Relaxed point defects in Be2SnGeP4 (I-4)

Each is one defect in a periodic cell, named by the atoms that it adds and removes. Nearby atoms may have rearranged, and its site needn't be the most stable one. Unless it was free, the lattice is the bulk crystal's, which may come from another functional.

Li in place of one Be atom (Be11Ge6LiP24Sn6, charge +3), loosely relaxed in r2SCAN:
48
Lattice="2.6484 -7.9452 -5.3221 2.6484 7.9452 -5.3221 7.9452 -2.6484 5.3221" pbc="T T T"
Be 5.423 -2.637 -7.893
Be 5.152 2.979 -7.707
P 6.777 -1.318 -6.794
P 3.958 1.572 -6.669
P 4.033 -3.855 -6.49
P 2.741 -7.825 -5.265
Be 2.765 -2.591 -5.294
Be 7.961 -2.569 -5.346
Sn 5.356 0.054 -5.275
Be 2.691 2.705 -5.29
Sn 10.574 0.057 -5.244
Sn 5.35 5.312 -5.189
Sn 5.333 -5.499 -4.935
P 12.103 -3.908 -3.912
P 6.877 -3.82 -3.88
P 3.83 -1.35 -3.875
P 9.065 -1.355 -3.906
P 6.832 1.458 -3.867
P 3.797 3.908 -3.873
Ge 5.406 -7.656 -2.752
Be 8.03 -5.176 -2.576
Ge 5.37 -2.567 -2.615
Ge 10.618 -2.533 -2.635
Be 2.751 0.091 -2.609
Be 7.966 0.052 -2.629
Ge 5.289 2.658 -2.584
P 9.333 -9.394 -1.394
P 1.303 -1.13 -1.379
Li 9.149 4.054 -1.378
P 6.645 -6.302 -1.311
P 4.112 -4.084 -1.328
P 9.476 -4.113 -1.342
P 6.634 -1.084 -1.335
P 9.358 1.169 -1.336
P 6.562 4.186 -1.329
P 4.087 1.146 -1.245
Be 5.313 -5.264 0.048
Sn 8.05 -2.586 0.032
Be 5.391 -0.006 0.023
Sn 7.808 2.534 0.116
P 9.545 -6.49 1.37
P 6.472 -3.995 1.377
P 4.213 -1.151 1.411
P 9.556 -1.198 1.443
P 6.409 1.198 1.567
Ge 7.968 -5.342 2.606
Be 5.235 -2.601 2.613
Ge 8.1 0.062 2.737

Li in place of one Be atom (Be11Ge6LiP24Sn6, charge +2, atomic moments summing to 0.5 μB), loosely relaxed in r2SCAN:
48
Lattice="2.6484 -7.9452 -5.3221 2.6484 7.9452 -5.3221 7.9452 -2.6484 5.3221" pbc="T T T"
Be 5.309 -2.731 -7.935
Ge 7.948 -0.118 -7.895
P 4.566 1.416 -7.462
P 3.872 -3.809 -6.633
P 6.729 -1.648 -6.641
Be 2.706 -2.532 -5.352
Sn 5.384 0.024 -5.4
Sn 10.472 -0.041 -5.363
Be 7.956 -2.775 -5.29
Sn 5.306 5.292 -5.3
Sn 5.198 -5.307 -5.152
P 12.1 -4.122 -4.004
P 9.061 -1.48 -3.929
P 3.804 -1.305 -3.941
P 6.815 1.419 -3.922
P 3.82 3.878 -3.896
P 6.797 -3.897 -3.845
P 3.548 -7.014 -3.741
Li 2.963 -4.615 -3.199
Ge 10.709 -2.704 -2.828
Be 7.964 -0.022 -2.694
Be 7.949 -5.284 -2.611
Ge 5.367 -2.51 -2.603
Be 2.654 0.024 -2.623
Ge 5.265 2.593 -2.599
Ge 10.52 2.749 -2.594
Be 7.903 5.289 -2.62
P 6.477 -6.412 -1.391
P 9.395 -4.063 -1.392
P 1.272 -1.118 -1.358
P 9.394 1.048 -1.439
P 6.55 4.095 -1.364
P 9.3 -9.507 -1.325
P 4.171 -4.022 -1.332
P 6.592 -1.007 -1.338
P 3.97 1.112 -1.259
Be 5.298 -5.247 0.043
Sn 7.942 -2.583 0.015
Sn 7.888 2.489 -0.023
Be 10.501 5.138 -0.014
Be 5.269 -0.006 0.063
Be 10.365 0.233 0.256
P 9.118 -6.183 1.075
P 6.39 -3.987 1.397
P 4.156 -1.268 1.422
P 9.437 -1.231 1.47
P 6.373 1.211 1.462
Ge 7.886 -0.015 2.742

Li in place of one Be atom (Be11Ge6LiP24Sn6, charge +1), loosely relaxed in r2SCAN:
48
Lattice="2.6484 -7.9452 -5.3221 2.6484 7.9452 -5.3221 7.9452 -2.6484 5.3221" pbc="T T T"
Be 5.301 -2.728 -7.947
Ge 7.941 -0.096 -7.871
P 4.544 1.353 -7.426
P 3.86 -3.795 -6.647
P 6.728 -1.658 -6.643
Sn 5.373 -0.007 -5.387
Be 7.957 -2.777 -5.296
Sn 10.533 0.032 -5.336
Sn 5.149 -5.299 -5.147
P 12.086 -4.111 -4.019
P 9.068 -1.448 -3.973
P 3.779 -1.32 -3.957
P 6.782 -3.899 -3.859
P 6.81 1.417 -3.929
P 3.816 3.883 -3.912
P 3.538 -7.032 -3.733
Li 2.938 -4.702 -2.974
Ge 10.673 -2.697 -2.851
Be 7.973 -0.021 -2.701
Be 7.944 -5.276 -2.626
Ge 5.355 -2.506 -2.617
Be 2.648 0.025 -2.631
Ge 5.257 2.596 -2.607
Be 7.903 5.298 -2.633
P 9.413 1.065 -1.465
P 6.489 -6.407 -1.377
P 9.402 -4.049 -1.423
P 1.263 -1.123 -1.373
P 6.591 -1.004 -1.353
P 6.548 4.094 -1.37
P 9.292 -9.492 -1.325
P 4.226 -3.988 -1.266
P 3.954 1.126 -1.26
Be 10.585 -5.178 -0.068
Sn 2.66 -2.628 0.024
Sn 7.936 -2.606 -0.002
Sn 7.897 2.483 -0.046
Be 10.501 5.143 -0.033
Be 5.333 -5.249 0.056
Be 5.262 0 0.051
Be 10.357 0.236 0.239
P 9.273 -6.293 1.182
P 6.388 -3.972 1.42
P 4.143 -1.243 1.438
P 9.429 -1.231 1.448
P 6.375 1.218 1.446
Ge 7.917 -5.211 2.648
Ge 7.887 -0.014 2.733

Li in place of one Be atom (Be31Ge16LiP64Sn16, charge -1), relaxed in r2SCAN:
128
Lattice="10.5936 10.5936 0 -10.5936 10.5936 0 0 10.5936 10.6442" pbc="T T T"
Sn -2.644 2.668 0.024
Be 5.294 5.3 -0.001
Sn -2.653 7.941 0.004
Sn 2.644 7.94 0.008
Be 5.301 10.607 -0.001
Sn -7.958 13.219 0.031
Sn -2.646 18.531 0.005
Sn 2.651 18.535 0.004
P -1.187 4.169 1.308
P -9.415 11.729 1.336
P 1.13 6.544 1.403
P -4.202 6.567 1.396
P -6.397 9.33 1.378
P -1.124 9.351 1.377
P 4.173 9.353 1.375
P -4.171 11.84 1.393
P 1.122 11.844 1.39
P 6.422 11.838 1.396
P -6.423 14.65 1.381
P -1.128 14.646 1.373
P 4.17 14.648 1.373
P -4.178 17.135 1.392
P 1.123 17.138 1.396
P -1.136 19.943 1.38
Ge -2.665 5.32 2.638
Ge -7.927 10.57 2.64
Li -0.001 2.67 2.659
Be -5.295 7.957 2.659
Be 0.004 7.954 2.661
Be 5.297 7.956 2.66
Ge -2.649 10.591 2.664
Ge 2.647 10.595 2.66
Be -5.297 13.252 2.661
Be 0.001 13.255 2.661
Be 5.301 13.251 2.658
Ge -7.921 15.911 2.689
Ge -2.65 15.892 2.663
Ge 2.649 15.89 2.663
Be 0 18.553 2.661
Ge -2.671 21.167 2.686
P -1.395 6.818 3.939
P -3.892 9.065 3.941
P 1.403 9.073 3.94
P -6.691 12.108 3.936
P -1.397 12.116 3.943
P 3.899 12.116 3.941
P -3.896 14.368 3.938
P 1.4 14.368 3.942
P 6.698 14.374 3.926
P -6.672 17.442 3.941
P -1.399 17.414 3.943
P 3.898 17.416 3.942
P -3.918 19.637 3.935
P 1.404 19.662 3.936
P -9.074 14.424 4.002
P -1.506 22.652 4
Be -2.64 7.949 5.32
Be 2.653 7.956 5.324
Sn 0 10.589 5.335
Be -2.651 13.248 5.324
Be 7.911 13.242 5.339
Be -7.9 13.261 5.346
Be 2.654 13.252 5.325
Sn -10.569 15.877 5.304
Sn -5.298 15.893 5.326
Sn -0.003 15.889 5.335
Sn 5.297 15.881 5.319
Be -2.65 18.549 5.323
Be 2.647 18.55 5.32
Sn -5.294 21.181 5.326
Sn -0.021 21.19 5.298
Sn 5.298 21.183 5.322
P -1.526 9.187 6.721
P -3.773 11.995 6.705
P 1.522 12.006 6.705
P -6.803 14.49 6.732
P -1.527 14.484 6.72
P 3.773 14.491 6.723
P -9.075 17.293 6.694
P -3.771 17.297 6.703
P 1.526 17.299 6.702
P 6.818 17.292 6.696
P -6.824 19.791 6.718
P -1.518 19.792 6.71
P 3.774 19.787 6.716
P -3.789 22.596 6.711
P 1.519 22.59 6.681
P -1.519 25.082 6.702
Be -2.641 10.604 7.99
Be 2.652 10.608 7.987
Ge -0.003 13.243 8
Ge -5.286 13.25 7.995
Be -7.945 15.902 7.98
Be -2.645 15.902 7.985
Be 2.644 15.896 7.99
Be 7.951 15.893 7.974
Ge -10.586 18.528 7.977
Ge -5.298 18.542 7.984
Ge 5.297 18.536 7.985
Ge -0.006 18.55 7.975
Be -2.646 21.198 7.978
Be 2.648 21.204 7.975
Ge -5.305 23.825 7.995
Ge 0.002 23.833 7.972
P -1.244 17.036 9.244
P -9.342 20.046 9.25
P -1.25 11.72 9.275
P -4.042 14.763 9.267
P 1.251 14.762 9.278
P -6.546 17.016 9.255
P 4.047 17.016 9.261
P -4.044 20.065 9.26
P 1.255 20.063 9.258
P 6.548 20.059 9.266
P -6.549 22.319 9.27
P -1.242 22.311 9.254
P 4.056 22.31 9.255
P -4.05 25.361 9.258
P 1.245 25.359 9.259
P -1.249 27.606 9.253
Be -5.298 15.905 10.639
Be -0.007 15.94 10.619
Be -10.58 21.157 10.621
Be -5.294 21.193 10.641
Be 0.003 21.193 10.639
Sn -2.651 23.831 10.636
Sn 2.649 23.831 10.637
Be 0 26.496 10.64

Li in place of one Be atom (Be31Ge16LiP64Sn16, atomic moments summing to 0.6 μB), relaxed in r2SCAN:
128
Lattice="10.5936 10.5936 0 -10.5936 10.5936 0 0 10.5936 10.6442" pbc="T T T"
Be -5.299 5.302 0.003
Sn -2.659 7.938 0.004
Sn 2.646 7.945 0.003
Be -5.295 10.595 0
Be 0 10.6 0
Be 5.299 10.604 0.003
Sn -7.957 13.218 0.025
Sn -2.652 13.236 -0.001
Sn 2.644 13.237 0.001
Sn 7.949 13.248 0.025
Be -5.296 15.889 0.002
Be -0.001 15.894 0
Sn -2.647 18.531 0.009
Sn 2.65 18.536 0.006
P -1.195 4.184 1.302
P -9.413 11.738 1.342
P -4.209 6.573 1.398
P 1.135 6.554 1.408
P -6.393 9.325 1.378
P -1.127 9.348 1.374
P 4.171 9.356 1.376
P -4.173 11.841 1.396
P 1.121 11.843 1.398
P 6.42 11.84 1.403
P -6.423 14.649 1.379
P -1.128 14.645 1.377
P 4.168 14.645 1.377
P -4.177 17.137 1.396
P 1.122 17.137 1.395
P -1.133 19.94 1.388
Ge -2.674 5.323 2.645
Ge -7.924 10.56 2.638
Li -0.012 2.662 2.662
Be -5.298 7.953 2.668
Be -0.003 7.952 2.665
Be 5.295 7.955 2.659
Ge -2.647 10.589 2.664
Ge 2.649 10.594 2.668
Be -5.299 13.248 2.661
Be -0.002 13.25 2.665
Be 5.297 13.249 2.663
Ge -7.912 15.915 2.686
Ge -2.652 15.886 2.665
Ge 2.647 15.886 2.666
Be 0 18.543 2.665
Ge -2.672 21.158 2.691
P -1.403 6.823 3.945
P -3.892 9.069 3.943
P 1.4 9.073 3.942
P -6.695 12.106 3.932
P -1.401 12.117 3.945
P 3.897 12.12 3.947
P -3.897 14.365 3.942
P 1.399 14.366 3.943
P 6.696 14.376 3.932
P -1.402 17.411 3.944
P 3.891 17.416 3.946
P -6.671 17.451 3.946
P -3.919 19.633 3.941
P 1.402 19.664 3.938
P -9.076 14.445 4.009
P -1.511 22.653 4.004
Be -2.642 7.951 5.328
Be 2.652 7.955 5.328
Sn -0.002 10.59 5.333
Be -7.907 13.237 5.343
Be -2.647 13.248 5.329
Be 2.649 13.248 5.331
Be 7.908 13.237 5.345
Sn -10.58 15.884 5.316
Sn -5.301 15.891 5.322
Sn -0.002 15.886 5.332
Sn 5.292 15.883 5.325
Be -2.65 18.539 5.328
Be 2.643 18.544 5.326
Sn -5.294 21.18 5.325
Sn -0.024 21.187 5.305
Sn 5.296 21.183 5.323
P -1.525 9.194 6.727
P -3.771 11.995 6.703
P 1.52 12.001 6.708
P -6.809 14.491 6.73
P -1.525 14.488 6.725
P 3.768 14.493 6.726
P -9.072 17.298 6.701
P -3.772 17.29 6.705
P 1.522 17.295 6.704
P 6.818 17.295 6.699
P -6.823 19.794 6.725
P -1.523 19.791 6.714
P 3.772 19.788 6.718
P -3.791 22.597 6.714
P 1.519 22.588 6.686
P -1.525 25.086 6.707
Be 2.647 10.602 7.993
Ge 0 13.241 8.003
Be -2.648 15.893 7.991
Be 2.644 15.894 7.994
Be 7.946 15.892 7.979
Ge -5.298 18.534 7.986
Ge -0.005 18.549 7.974
Ge 5.296 18.534 7.987
Be -2.65 21.194 7.979
Be 2.644 21.196 7.979
Be 7.947 21.194 7.995
Ge -5.308 23.825 7.997
Ge -0.003 23.83 7.971
Ge 5.307 23.831 7.995
Be 2.641 26.486 7.981
Ge 0.005 29.12 7.983
P -1.244 17.038 9.245
P -1.248 11.722 9.277
P -4.049 14.763 9.269
P 1.248 14.766 9.279
P -6.549 17.011 9.257
P 4.049 17.015 9.264
P -9.35 20.048 9.255
P -4.048 20.066 9.26
P 1.248 20.067 9.261
P 6.544 20.061 9.269
P -6.548 22.318 9.269
P -1.246 22.313 9.257
P 4.049 22.312 9.258
P -4.051 25.359 9.261
P 1.241 25.355 9.26
P -1.25 27.605 9.258
Be 0.001 15.94 10.624
Be 0.01 31.747 10.631

Ga in place of one Ge atom (Be32GaGe15P64Sn16, charge -1), relaxed in r2SCAN:
128
Lattice="10.5936 10.5936 0 -10.5936 10.5936 0 0 10.5936 10.6442" pbc="T T T"
Be 0.002 0.007 0
Be -5.297 5.305 0.001
Sn -2.652 7.946 0.003
Be -5.291 10.603 0
Sn -7.946 13.235 0.004
Sn 7.942 13.235 0.004
Sn 2.649 18.529 0.001
P -1.128 4.056 1.379
P -4.174 6.545 1.393
P 1.127 6.54 1.395
P -1.121 9.338 1.385
P 4.168 9.349 1.376
P -6.425 9.352 1.373
P -9.471 11.837 1.4
P -4.171 11.849 1.392
P 1.123 11.844 1.381
P 6.419 11.835 1.393
P -6.423 14.647 1.374
P -1.122 14.641 1.362
P 4.172 14.641 1.376
P -4.171 17.134 1.395
P 1.12 17.147 1.403
P -1.128 19.943 1.376
Be 0 2.659 2.667
Be 0.002 7.949 2.663
Be -5.296 7.958 2.659
Be 5.299 7.954 2.658
Ge -2.653 10.589 2.654
Ge 2.64 10.597 2.656
Be -5.29 13.25 2.655
Be 0.003 13.251 2.652
Be 5.294 13.251 2.655
Ge -7.95 15.88 2.67
Ge -2.639 15.881 2.653
Ge 2.652 15.891 2.657
Ge 7.942 15.894 2.668
Be 0.003 18.552 2.663
Ge -2.644 21.191 2.668
Ge 2.651 21.184 2.671
P -1.39 6.819 3.94
P -3.896 9.07 3.938
P 1.404 9.068 3.937
P -6.685 12.124 3.931
P -1.4 12.115 3.934
P 3.899 12.112 3.939
P -9.199 14.365 3.949
P -3.894 14.369 3.935
P 1.404 14.366 3.934
P 6.687 14.363 3.926
P -6.695 17.41 3.939
P -1.4 17.412 3.94
P 3.899 17.414 3.941
P -3.895 19.663 3.936
P 1.392 19.664 3.936
P -1.395 22.709 3.951
Be 2.647 7.946 5.322
Be -2.646 7.951 5.317
Sn -0.002 10.587 5.321
Be -2.647 13.249 5.318
Be 2.651 13.249 5.319
Be 7.942 13.273 5.318
Sn -5.304 15.88 5.329
Sn -0.001 15.887 5.322
Sn 5.3 15.888 5.325
Be -2.645 18.549 5.322
Be 2.648 18.552 5.316
Sn -5.295 21.184 5.329
Sn 0.029 21.202 5.346
Sn 5.289 21.181 5.322
Be 2.651 23.821 5.322
Sn -0.033 26.46 5.346
P -1.525 9.189 6.717
P -3.779 11.999 6.696
P 1.523 11.995 6.699
P -6.827 14.483 6.72
P -1.527 14.49 6.716
P 3.774 14.486 6.715
P -9.074 17.284 6.693
P -3.775 17.295 6.697
P 1.523 17.296 6.695
P 6.819 17.3 6.701
P -6.823 19.783 6.714
P -1.522 19.792 6.709
P 3.77 19.783 6.719
P -3.768 22.593 6.696
P 1.543 22.594 6.702
P -1.551 25.08 6.716
Be -2.651 10.602 7.978
Be 2.652 10.6 7.984
Ge -0.002 13.239 7.984
Be -2.646 15.904 7.985
Be 2.652 15.9 7.979
Be 7.949 15.894 7.963
Ge -5.298 18.538 7.988
Ge 0.001 18.547 7.979
Ge 5.294 18.536 7.98
Be -2.639 21.198 7.998
Be 2.648 21.205 7.965
Ge -5.288 23.836 7.984
Ga -0.003 23.836 7.983
Ge 5.29 23.831 7.99
Be 2.643 26.491 8.001
Ge 0.003 29.122 7.982
P -1.249 11.715 9.258
P -4.047 14.765 9.263
P 1.251 14.764 9.261
P -6.539 17.014 9.256
P -1.244 17.02 9.259
P 4.051 17.011 9.26
P -9.345 20.058 9.262
P -4.049 20.062 9.257
P 1.248 20.067 9.263
P 6.545 20.059 9.262
P -6.54 22.312 9.258
P -1.244 22.287 9.255
P 4.043 22.314 9.266
P -4.037 25.354 9.266
P 1.25 25.378 9.26
P -1.243 27.602 9.258
Be 0.001 15.899 10.643
Be 5.304 15.894 10.64
Sn 2.645 18.536 10.642
Be -0.023 21.192 10.642
Be 5.294 21.195 10.64
Sn -2.626 23.8 10.623
Sn 2.63 23.861 10.627
Be 0.027 26.495 10.641
Sn -2.646 29.122 10.642

Ga in place of one Ge atom (Be32GaGe15P64Sn16, atomic moments summing to 0.6 μB), relaxed in r2SCAN:
128
Lattice="10.5936 10.5936 0 -10.5936 10.5936 0 0 10.5936 10.6442" pbc="T T T"
Be -0.001 5.302 0.005
Sn -2.646 7.943 0.007
Sn 2.643 7.939 0
Be -5.294 10.597 0.008
Be -0.021 10.588 0.005
Be 5.294 10.6 0.007
Sn -7.944 13.234 0.007
Sn 7.943 13.237 0.008
Be -5.296 15.889 0.005
Be 0.02 15.9 0.009
Be 5.295 15.891 0.005
Sn -2.647 18.532 0.001
Sn 2.646 18.528 0.01
Be 0.002 21.188 0.006
P -1.128 4.052 1.382
P 1.122 6.546 1.401
P -4.178 6.55 1.395
P -6.424 9.347 1.382
P -1.124 9.34 1.393
P 4.165 9.349 1.381
P -9.475 11.847 1.399
P -4.172 11.849 1.398
P 1.117 11.847 1.388
P 6.42 11.843 1.404
P -6.424 14.644 1.386
P -1.126 14.646 1.371
P 4.167 14.641 1.381
P -4.177 17.141 1.398
P 1.117 17.151 1.414
P -1.129 19.942 1.384
Be -0.008 7.941 2.671
Be 5.289 7.947 2.666
Ge -2.655 10.587 2.666
Ge 2.638 10.594 2.661
Be -5.297 13.239 2.662
Be -0.008 13.246 2.659
Be 5.287 13.245 2.663
Be 10.588 13.247 2.673
Ge -7.956 15.877 2.676
Ge -2.65 15.879 2.66
Ge 2.644 15.881 2.667
Ge 7.939 15.889 2.666
Be 5.29 18.541 2.669
Be -0.002 18.55 2.674
Ge -2.645 21.185 2.678
Ge 2.642 21.18 2.667
P -1.402 6.817 3.945
P -3.898 9.068 3.943
P 1.4 9.067 3.937
P -6.694 12.117 3.935
P -1.404 12.116 3.946
P 3.893 12.116 3.946
P -3.897 14.363 3.938
P 1.397 14.362 3.942
P 6.691 14.365 3.934
P -6.701 17.409 3.947
P -1.404 17.412 3.943
P 3.891 17.41 3.948
P -3.899 19.662 3.941
P 1.397 19.665 3.944
P -9.196 14.362 3.955
P -1.401 22.713 3.957
Be -2.647 7.947 5.326
Be 2.644 7.944 5.326
Sn -0.002 10.586 5.326
Be -2.652 13.243 5.326
Be 2.649 13.246 5.327
Be 7.945 13.264 5.333
Sn -5.298 15.88 5.334
Sn -0.001 15.885 5.327
Sn 5.298 15.883 5.33
Be -2.645 18.544 5.326
Be 2.646 18.541 5.326
Sn -5.297 21.183 5.333
Sn 0.025 21.201 5.348
Sn 5.291 21.184 5.328
Be 2.65 23.812 5.329
Sn -0.032 26.457 5.349
P -1.527 9.195 6.723
P -3.779 11.996 6.707
P 1.52 11.996 6.703
P -6.832 14.491 6.722
P -1.529 14.491 6.72
P 3.771 14.491 6.722
P -9.077 17.287 6.699
P -3.775 17.298 6.704
P 1.519 17.292 6.706
P 6.816 17.298 6.705
P -6.827 19.787 6.72
P -1.525 19.797 6.716
P 3.767 19.787 6.721
P -3.77 22.591 6.706
P 1.539 22.595 6.709
P -1.55 25.085 6.729
Be 2.643 10.597 7.99
Ge -0.007 13.236 7.99
Be -2.654 15.896 7.989
Be 2.645 15.893 7.99
Be 7.937 15.889 7.976
Ge -5.303 18.534 7.995
Ge -0.007 18.54 7.988
Ge 5.291 18.535 7.978
Be -2.648 21.188 8.006
Be 2.643 21.196 7.973
Be 7.938 21.19 7.991
Ge -5.294 23.832 7.993
Ga 0.002 23.825 7.99
Ge 5.284 23.829 7.991
Be 2.635 26.486 8.005
Ge -0.003 29.119 7.989
P -1.248 11.714 9.266
P -4.052 14.764 9.268
P 1.243 14.762 9.269
P -6.541 17.014 9.261
P -1.247 17.015 9.262
P 4.053 17.014 9.262
P -9.348 20.057 9.268
P -4.057 20.059 9.268
P 1.243 20.069 9.266
P 6.534 20.062 9.268
P -6.542 22.308 9.264
P -1.245 22.291 9.258
P 4.042 22.314 9.269
P -4.048 25.355 9.274
P 1.244 25.385 9.267
P -1.247 27.6 9.263
Sn -2.627 23.802 10.628
Sn 2.623 23.855 10.628

In in place of one Sn atom (Be12Ge6InP24Sn5, atomic moments summing to 0.6 μB), loosely relaxed in r2SCAN:
48
Lattice="2.6484 -7.9452 -5.3221 2.6484 7.9452 -5.3221 7.9452 -2.6484 5.3221" pbc="T T T"
Be 5.305 -2.655 -7.995
Ge 7.945 -0.011 -7.987
P 3.908 -3.772 -6.707
P 6.694 -1.539 -6.75
P 3.907 1.531 -6.742
Sn 5.3 -5.301 -5.323
Be 2.653 -2.648 -5.323
Be 7.921 -2.638 -5.305
In 5.296 -0.001 -5.27
Sn 10.588 0.002 -5.319
Be 2.668 2.623 -5.304
Be 7.944 2.639 -5.312
P 3.774 -6.711 -3.946
P 6.807 -3.892 -3.931
P 12.109 -3.884 -3.939
P 3.767 -1.418 -3.936
P 9.061 -1.405 -3.946
P 6.832 1.407 -3.93
P 3.789 3.874 -3.945
Be 2.649 -5.299 -2.673
Be 7.945 -5.301 -2.665
Ge 5.271 -2.641 -2.664
Be 2.66 -0.024 -2.662
Be 7.942 -0.004 -2.663
Ge 5.314 2.632 -2.662
Ge 10.586 -2.635 -2.648
P 9.341 -9.468 -1.383
P 6.542 -6.427 -1.384
P 4.051 -4.184 -1.377
P 9.344 -4.173 -1.385
P 1.253 -1.131 -1.374
P 6.549 -1.131 -1.391
P 4.051 1.121 -1.385
P 9.357 1.104 -1.395
P 6.534 4.191 -1.393
Sn 2.659 -2.655 0.004
Sn 7.949 -2.646 -0.004
Be 5.309 -0.006 -0.016
Sn 7.949 2.649 0.008
Be 10.592 5.286 -0.008
P 9.468 -6.537 1.375
P 6.428 -4.055 1.38
P 9.469 -1.25 1.393
P 4.183 -1.24 1.374
P 6.426 1.237 1.382
Ge 7.954 -5.295 2.661
Be 5.304 -2.645 2.652
Ge 7.953 0.003 2.67

In in place of one Sn atom (Be32Ge16InP64Sn15, charge -1), relaxed in r2SCAN:
128
Lattice="10.5936 10.5936 0 -10.5936 10.5936 0 0 10.5936 10.6442" pbc="T T T"
Be -0.001 0.004 0
Sn -7.952 13.23 0.005
Sn 7.939 13.238 0.006
Sn -2.648 18.533 0.004
Sn 2.649 18.532 0.008
P -1.125 4.058 1.369
P -4.176 6.544 1.393
P 1.121 6.541 1.391
P -1.129 9.345 1.371
P 4.168 9.347 1.375
P -6.423 9.359 1.372
P -9.472 11.831 1.398
P -4.173 11.836 1.392
P 1.124 11.838 1.391
P 6.414 11.831 1.386
P -6.424 14.641 1.375
P -1.128 14.643 1.376
P 4.17 14.644 1.374
P -4.178 17.134 1.391
P 1.116 17.128 1.384
P -1.133 19.947 1.379
Ge 2.642 5.288 2.66
Be -5.303 7.956 2.654
Be -0.002 7.952 2.658
Be 5.298 7.954 2.661
Ge -2.651 10.587 2.661
Ge 2.648 10.591 2.663
Ge 7.953 10.617 2.676
Be -5.298 13.244 2.662
Be 0.002 13.25 2.659
Be 5.302 13.249 2.653
Be 10.575 13.244 2.657
Ge -2.65 15.891 2.662
Ge 2.649 15.894 2.656
Ge 7.938 15.882 2.658
Be 0.017 18.551 2.655
Ge 2.629 21.156 2.68
P -1.4 6.811 3.936
P -3.899 9.064 3.935
P 1.401 9.065 3.937
P -6.705 12.112 3.936
P -1.401 12.115 3.939
P 3.9 12.117 3.937
P -9.195 14.357 3.935
P -3.898 14.367 3.936
P 1.4 14.37 3.933
P 6.694 14.362 3.939
P -6.698 17.406 3.937
P -1.399 17.416 3.937
P 3.898 17.413 3.942
P 1.397 19.645 3.928
P -3.891 19.661 3.931
P -1.399 22.718 3.928
Be -2.649 7.946 5.317
Be 2.653 7.951 5.32
Sn -0.003 10.586 5.323
Be -2.654 13.247 5.32
Be 7.954 13.241 5.301
Be 2.647 13.25 5.316
Sn -5.3 15.884 5.33
Sn -0.001 15.892 5.327
Sn 5.294 15.883 5.319
Be -2.643 18.552 5.332
Be 2.64 18.55 5.303
Sn -5.293 21.18 5.319
In 0 21.182 5.323
Sn 5.288 21.181 5.32
Be 2.642 23.833 5.335
Sn -0.003 26.47 5.326
P -1.527 9.187 6.714
P -3.781 11.996 6.7
P 1.52 11.998 6.696
P -6.827 14.489 6.71
P -1.53 14.488 6.712
P 3.772 14.483 6.714
P -9.069 17.291 6.695
P -3.773 17.292 6.692
P 1.521 17.301 6.701
P 6.815 17.293 6.697
P -6.817 19.782 6.716
P -1.539 19.784 6.719
P 3.765 19.783 6.715
P -3.768 22.588 6.695
P 1.535 22.588 6.707
P -1.524 25.07 6.716
Be -2.648 10.601 7.98
Be 2.648 10.598 7.979
Ge -0.007 13.24 7.981
Be -7.946 15.894 7.985
Be -2.646 15.903 7.984
Be 2.646 15.897 7.976
Be 7.949 15.894 7.976
Ge -5.293 18.531 7.987
Ge -0.029 18.549 7.965
Ge 5.289 18.535 7.982
Be -2.642 21.175 7.979
Be 2.645 21.212 7.982
Ge -5.294 23.828 7.98
Ge 0.025 23.817 7.966
Ge 5.289 23.838 7.985
Ge 0.001 29.126 7.982
P -1.25 11.716 9.26
P -4.047 14.764 9.26
P 1.249 14.758 9.259
P -6.548 17.013 9.259
P -1.24 17.009 9.26
P 4.046 17.009 9.258
P -9.344 20.057 9.262
P -4.055 20.064 9.266
P 1.244 20.056 9.255
P 6.547 20.057 9.259
P -6.547 22.309 9.255
P -1.243 22.309 9.252
P 4.056 22.306 9.263
P -4.046 25.354 9.26
P 1.242 25.358 9.264
P -1.249 27.606 9.256
Be -5.297 15.898 10.641
Be -0.001 15.896 10.639
Be 5.296 15.893 10.64
Sn -2.653 18.528 10.638
Sn 2.643 18.534 10.643
Be -5.299 21.192 10.641
Be 0 21.193 10.637
Be 5.298 21.192 10.64
Sn -2.646 23.824 10.642
Sn 2.647 23.832 10.639
Be 0 26.487 10.639

Rh in place of one Sn atom (Be12Ge6P24RhSn5, charge -1, atomic moments summing to 1.3 μB), loosely relaxed in r2SCAN:
48
Lattice="2.6484 -7.9452 -5.3221 2.6484 7.9452 -5.3221 7.9452 -2.6484 5.3221" pbc="T T T"
Be 5.296 -2.613 -7.967
Ge 7.923 -0.004 -7.973
Be 5.312 2.604 -7.967
P 3.9 -3.768 -6.707
P 6.567 -1.372 -6.632
P 4.032 1.38 -6.624
Sn 5.31 -5.285 -5.33
Be 2.661 -2.638 -5.323
Be 7.882 -2.598 -5.31
Rh 5.306 0.002 -5.283
Sn 10.588 0.002 -5.31
Be 2.706 2.599 -5.3
Be 7.931 2.611 -5.335
Sn 5.301 5.277 -5.314
P 3.785 -6.698 -3.959
P 3.836 -1.326 -4.024
P 6.771 1.323 -4.005
P 6.805 -3.874 -3.927
P 12.112 -3.897 -3.949
P 9.074 -1.41 -3.927
P 3.782 3.891 -3.911
Be 7.945 -5.292 -2.676
Ge 5.256 -2.608 -2.684
Be 2.673 -0.018 -2.686
Be 7.937 -0.01 -2.683
Ge 5.322 2.608 -2.689
Ge 10.604 2.634 -2.662
Ge 10.618 -2.643 -2.635
P 9.341 -9.461 -1.387
P 6.556 -6.423 -1.394
P 4.051 -4.175 -1.382
P 9.341 -4.181 -1.386
P 1.267 -1.143 -1.39
P 6.552 -1.129 -1.387
P 4.043 1.118 -1.389
P 9.373 1.091 -1.387
P 6.509 4.195 -1.397
Sn 7.94 -2.66 0.002
Be 5.296 -0.009 -0.017
Sn 7.946 2.655 -0.021
P 9.485 -6.558 1.399
P 6.414 -4.076 1.389
P 9.466 -1.255 1.392
P 4.166 -1.248 1.386
P 6.424 1.248 1.37
Be 5.29 -2.653 2.651
Ge 7.949 0.008 2.655
Be 7.953 -2.656 5.301
